Relaxed structures: P-4m2 InGaSb2(001) [zincblende (100)] on Cmce Ba2PdF6(100)

2 cells of InGaSb2(001) on 1 of Ba2PdF6(100), with [110] along [001]; the film is strained by −2.3% and −2.3% in the plane and +2.4% along its normal. The learned potential PET-MAD placed the film on the substrate, for up to three pairs of terminations. DFT then relaxed up to 6 Å on each side of the interface, with the rest of the substrate held and the rest of the film rigid, and the same atoms of each slab alone.

The strained slab of P-4m2 InGaSb2(001) [zincblende (100)] alone (8 Ga, 8 In and 16 Sb atoms), relaxed in r2SCAN+rVV10:
32
Lattice="6.1398 0 0 0 6.141 0 0 0 38.4" pbc="T T F"
Ga 6.137 0.011 7.568
Sb 4.37 1.779 7.555
Sb 1.765 4.383 7.553
In 3.067 0.01 9.393
In 6.138 3.081 9.394
Sb 1.532 1.544 11.15
Sb 4.609 4.622 11.15
Ga 0.003 0.011 12.659
Ga 3.073 3.081 12.659
Sb 4.603 1.542 14.178
Sb 1.533 4.612 14.178
In 3.067 0.009 15.93
In 6.137 3.079 15.93
Sb 1.535 1.546 17.678
Sb 4.605 4.616 17.678
Ga 0.003 0.011 19.2
Ga 3.073 3.081 19.2
Sb 4.603 1.542 20.719
Sb 1.533 4.612 20.719
In 3.067 0.009 22.471
In 6.137 3.079 22.471
Sb 1.535 1.546 24.22
Sb 4.605 4.616 24.22
Ga 0.003 0.011 25.741
Ga 3.073 3.081 25.741
Sb 4.599 1.548 27.242
Sb 1.539 4.606 27.242
In 3.069 0.009 29.019
In 6.136 3.081 29.021
Sb 1.304 1.315 30.833
Sb 4.832 4.846 30.838
Ga 3.066 3.082 30.854

The interface (12 Ba, 36 F, 8 Ga, 8 In, 6 Pd and 16 Sb atoms), relaxed in r2SCAN+rVV10:
86
Lattice="6.1398 0 0 0 6.141 0 0 0 64" pbc="T T F"
F 1.495 1.486 6.92
F 4.655 4.646 6.924
Ba 0.005 3.067 8.143
Ba 3.072 6.137 8.142
F 5.14 1 9.488
F 2.086 2.078 9.546
F 1.003 5.144 9.483
F 4.071 4.059 9.552
Pd 0.001 0 10.897
Pd 3.074 3.067 10.927
F 5.154 0.982 12.312
F 2.084 2.089 12.312
F 4.056 4.052 12.312
F 0.986 5.159 12.312
Ba 3.07 0 13.642
Ba 0 3.071 13.642
F 1.535 1.502 15.171
F 4.605 1.568 15.171
F 1.535 4.573 15.171
F 4.605 4.639 15.171
Ba 0 0 16.7
Ba 3.07 3.071 16.7
F 4.056 0.982 18.03
F 0.986 2.089 18.03
F 5.154 4.052 18.03
F 2.084 5.159 18.03
Pd 3.07 0 19.433
Pd 0 3.071 19.433
F 4.056 0.982 20.837
F 0.986 2.089 20.837
F 5.154 4.052 20.837
F 2.084 5.159 20.837
Ba 0 0 22.167
Ba 3.07 3.071 22.167
F 1.535 1.502 23.696
F 4.605 1.568 23.696
F 1.535 4.573 23.696
F 4.605 4.639 23.696
Ba 3.07 0 25.225
Ba 0 3.071 25.225
F 2.097 2.1 26.548
F 5.144 0.997 26.592
F 4.071 4.069 26.571
F 0.993 5.152 26.592
Pd 0.003 0.008 28.012
Pd 3.073 3.079 27.966
F 5.121 1.04 29.436
F 2.092 2.105 29.401
F 4.033 4.042 29.425
F 1.032 5.127 29.437
Ba 3.076 0.016 30.626
Ba 0.005 3.086 30.631
F 1.103 1.111 31.873
F 5.06 5.073 31.867
In 0.009 0.02 33.4
Sb 4.277 1.893 34.026
Sb 1.882 4.288 34.026
Ga 3.079 0.02 35.564
Ga 0.01 3.091 35.565
Sb 1.522 1.533 37.115
Sb 4.637 4.649 37.115
In 0.009 0.021 38.843
In 3.079 3.092 38.843
Sb 4.617 1.558 40.591
Sb 1.547 4.629 40.591
Ga 3.085 0.023 42.113
Ga 0.015 3.094 42.113
Sb 1.545 1.554 43.632
Sb 4.614 4.625 43.632
In 0.009 0.021 45.384
In 3.079 3.092 45.384
Sb 4.617 1.558 47.132
Sb 1.547 4.629 47.132
Ga 3.085 0.023 48.654
Ga 0.015 3.094 48.654
Sb 1.545 1.554 50.173
Sb 4.614 4.625 50.173
In 0.009 0.021 51.925
In 3.079 3.092 51.925
Sb 4.599 1.575 53.664
Sb 1.565 4.611 53.664
Ga 3.082 0.027 55.224
Ga 0.01 3.095 55.224
Sb 1.204 1.218 56.791
Sb 4.96 4.971 56.791
In 3.072 3.104 57.063

The strained slab of P-4m2 InGaSb2(001) [zincblende (100)] alone (8 Ga, 8 In and 16 Sb atoms), relaxed in r2SCAN+rVV10:
32
Lattice="6.1398 0 0 0 6.141 0 0 0 38.4" pbc="T T F"
In 0.011 0.021 7.494
Sb 4.276 1.899 7.767
Sb 1.888 4.287 7.767
Ga 3.082 0.023 9.366
Ga 0.012 3.092 9.366
Sb 1.535 1.546 10.912
Sb 4.63 4.641 10.912
In 0.012 0.024 12.649
In 3.082 3.094 12.649
Sb 4.619 1.561 14.397
Sb 1.549 4.631 14.397
Ga 3.087 0.026 15.919
Ga 0.017 3.097 15.919
Sb 1.547 1.557 17.438
Sb 4.617 4.627 17.438
In 0.012 0.024 19.189
In 3.082 3.094 19.189
Sb 4.619 1.561 20.938
Sb 1.549 4.631 20.938
Ga 3.087 0.026 22.46
Ga 0.017 3.097 22.46
Sb 1.547 1.557 23.979
Sb 4.617 4.627 23.979
In 0.012 0.024 25.73
In 3.082 3.094 25.73
Sb 4.601 1.578 27.47
Sb 1.567 4.614 27.47
Ga 3.084 0.03 29.03
Ga 0.012 3.098 29.03
Sb 1.206 1.221 30.597
Sb 4.963 4.974 30.597
In 3.074 3.106 30.869
